Relaxed structures: Ta2Rh2In

The outermost plane of Ta on both faces of a (001) film of Ta2Rh2In was replaced by V, Nb or Mo. The film has 5 atoms in its cell. They relaxed, at the in-plane lattice that an earlier step gave it.

A (001) film of Ta2Rh2In, about 8 Å thick (on the ordered crystal's own axes), relaxed in PBEsol (GPAW):
5
Lattice="3.1439 0 0 0 3.1439 0 0 0 19.592" pbc="T T F"
Ta 1.572 1.572 6.574
Rh 0 0 7.909
In 1.572 1.572 9.796
Rh 0 0 11.683
Ta 1.572 1.572 13.018

A (001) film of Ta2Rh2In, about 8 Å thick (on the ordered crystal's own axes), relaxed in rVV10 (our DFT code):
5
Lattice="3.1439 0 0 0 3.1439 0 0 0 19.592" pbc="T T F"
Ta 1.572 1.572 6.393
Rh 0 0 7.824
In 1.572 1.572 9.796
Rh 0 0 11.768
Ta 1.572 1.572 13.199

A (001) film of Ta2Rh2In, about 8 Å thick (on the ordered crystal's own axes), relaxed in r2SCAN (VASP):
5
Lattice="3.1439 0 0 0 3.1439 0 0 0 19.592" pbc="T T F"
Ta 1.572 1.572 6.527
Rh 0 0 7.856
In 1.572 1.572 9.796
Rh 0 0 11.736
Ta 1.572 1.572 13.065

A (001) film of Ta2Rh2In, about 8 Å thick (on the ordered crystal's own axes), relaxed in MS-PBEl (VASP):
5
Lattice="3.1439 0 0 0 3.1439 0 0 0 19.592" pbc="T T F"
Ta 1.572 1.572 6.551
Rh 0 0 7.877
In 1.572 1.572 9.796
Rh 0 0 11.715
Ta 1.572 1.572 13.041

A (001) film of Ta2Rh2In, about 8 Å thick (on the ordered crystal's own axes), relaxed in LDA (SIESTA):
5
Lattice="3.1439 0 0 0 3.1439 0 0 0 19.592" pbc="T T F"
Ta 1.572 1.572 6.643
Rh 0 0 7.926
In 1.572 1.572 9.796
Rh 0 0 11.666
Ta 1.572 1.572 12.949

A (001) film of Ta2Rh2In, about 8 Å thick (on the ordered crystal's own axes), with V for the outermost Ta, spin-polarized, relaxed in PBEsol (GPAW):
5
Lattice="3.1439 0 0 0 3.1439 0 0 0 19.4162" pbc="T T F"
V 1.572 1.572 6.65
Rh 0 0 7.875
In 1.572 1.572 9.708
Rh 0 0 11.541
V 1.572 1.572 12.766

A (001) film of Ta2Rh2In, about 8 Å thick (on the ordered crystal's own axes), with V for the outermost Ta, spin-polarized, relaxed in rVV10 (our DFT code):
5
Lattice="3.1439 0 0 0 3.1439 0 0 0 19.4162" pbc="T T F"
V 1.572 1.572 6.477
Rh 0 0 7.77
In 1.572 1.572 9.708
Rh 0 0 11.646
V 1.572 1.572 12.939

A (001) film of Ta2Rh2In, about 8 Å thick (on the ordered crystal's own axes), with V for the outermost Ta, spin-polarized, relaxed in r2SCAN (VASP):
5
Lattice="3.1439 0 0 0 3.1439 0 0 0 19.4162" pbc="T T F"
V 1.572 1.572 6.617
Rh 0 0 7.928
In 1.572 1.572 9.708
Rh 0 0 11.489
V 1.572 1.572 12.799

A (001) film of Ta2Rh2In, about 8 Å thick (on the ordered crystal's own axes), with V for the outermost Ta, spin-polarized, relaxed in MS-PBEl (VASP):
5
Lattice="3.1439 0 0 0 3.1439 0 0 0 19.4162" pbc="T T F"
V 1.572 1.572 6.552
Rh 0 0 7.954
In 1.572 1.572 9.708
Rh 0 0 11.462
V 1.572 1.572 12.864

A (001) film of Ta2Rh2In, about 8 Å thick (on the ordered crystal's own axes), with V for the outermost Ta, spin-polarized, relaxed in LDA (SIESTA):
5
Lattice="3.1439 0 0 0 3.1439 0 0 0 19.4162" pbc="T T F"
V 1.572 1.572 6.738
Rh 0 0 7.893
In 1.572 1.572 9.708
Rh 0 0 11.523
V 1.572 1.572 12.678

A (001) film of Ta2Rh2In, about 8 Å thick (on the ordered crystal's own axes), with Nb for the outermost Ta, relaxed in PBEsol (GPAW):
5
Lattice="3.1439 0 0 0 3.1439 0 0 0 19.4162" pbc="T T F"
Nb 1.572 1.572 6.524
Rh 0 0 7.863
In 1.572 1.572 9.708
Rh 0 0 11.553
Nb 1.572 1.572 12.893

A (001) film of Ta2Rh2In, about 8 Å thick (on the ordered crystal's own axes), with Nb for the outermost Ta, relaxed in rVV10 (our DFT code):
5
Lattice="3.1439 0 0 0 3.1439 0 0 0 19.4162" pbc="T T F"
Nb 1.572 1.572 6.344
Rh 0 0 7.766
In 1.572 1.572 9.708
Rh 0 0 11.65
Nb 1.572 1.572 13.073

A (001) film of Ta2Rh2In, about 8 Å thick (on the ordered crystal's own axes), with Nb for the outermost Ta, relaxed in r2SCAN (VASP):
5
Lattice="3.1439 0 0 0 3.1439 0 0 0 19.4162" pbc="T T F"
Nb 1.572 1.572 6.467
Rh 0 0 7.813
In 1.572 1.572 9.708
Rh 0 0 11.603
Nb 1.572 1.572 12.949

A (001) film of Ta2Rh2In, about 8 Å thick (on the ordered crystal's own axes), with Nb for the outermost Ta, relaxed in MS-PBEl (VASP):
5
Lattice="3.1439 0 0 0 3.1439 0 0 0 19.4162" pbc="T T F"
Nb 1.572 1.572 6.477
Rh 0 0 7.825
In 1.572 1.572 9.708
Rh 0 0 11.591
Nb 1.572 1.572 12.939

A (001) film of Ta2Rh2In, about 8 Å thick (on the ordered crystal's own axes), with Nb for the outermost Ta, relaxed in LDA (SIESTA):
5
Lattice="3.1439 0 0 0 3.1439 0 0 0 19.4162" pbc="T T F"
Nb 1.572 1.572 6.579
Rh 0 0 7.898
In 1.572 1.572 9.708
Rh 0 0 11.518
Nb 1.572 1.572 12.838

A (001) film of Ta2Rh2In, about 8 Å thick (on the ordered crystal's own axes), with Mo for the outermost Ta, relaxed in PBEsol (GPAW):
5
Lattice="3.1439 0 0 0 3.1439 0 0 0 19.4162" pbc="T T F"
Mo 1.572 1.572 6.582
Rh 0 0 7.885
In 1.572 1.572 9.708
Rh 0 0 11.531
Mo 1.572 1.572 12.834

A (001) film of Ta2Rh2In, about 8 Å thick (on the ordered crystal's own axes), with Mo for the outermost Ta, relaxed in rVV10 (our DFT code):
5
Lattice="3.1439 0 0 0 3.1439 0 0 0 19.4162" pbc="T T F"
Mo 1.572 1.572 6.384
Rh 0 0 7.765
In 1.572 1.572 9.708
Rh 0 0 11.652
Mo 1.572 1.572 13.032

A (001) film of Ta2Rh2In, about 8 Å thick (on the ordered crystal's own axes), with Mo for the outermost Ta, relaxed in r2SCAN (VASP):
5
Lattice="3.1439 0 0 0 3.1439 0 0 0 19.4162" pbc="T T F"
Mo 1.572 1.572 6.524
Rh 0 0 7.832
In 1.572 1.572 9.708
Rh 0 0 11.584
Mo 1.572 1.572 12.892

A (001) film of Ta2Rh2In, about 8 Å thick (on the ordered crystal's own axes), with Mo for the outermost Ta, relaxed in MS-PBEl (VASP):
5
Lattice="3.1439 0 0 0 3.1439 0 0 0 19.4162" pbc="T T F"
Mo 1.572 1.572 6.528
Rh 0 0 7.835
In 1.572 1.572 9.708
Rh 0 0 11.581
Mo 1.572 1.572 12.888

A (001) film of Ta2Rh2In, about 8 Å thick (on the ordered crystal's own axes), with Mo for the outermost Ta, relaxed in LDA (SIESTA):
5
Lattice="3.1439 0 0 0 3.1439 0 0 0 19.4162" pbc="T T F"
Mo 1.572 1.572 6.632
Rh 0 0 7.912
In 1.572 1.572 9.708
Rh 0 0 11.504
Mo 1.572 1.572 12.784
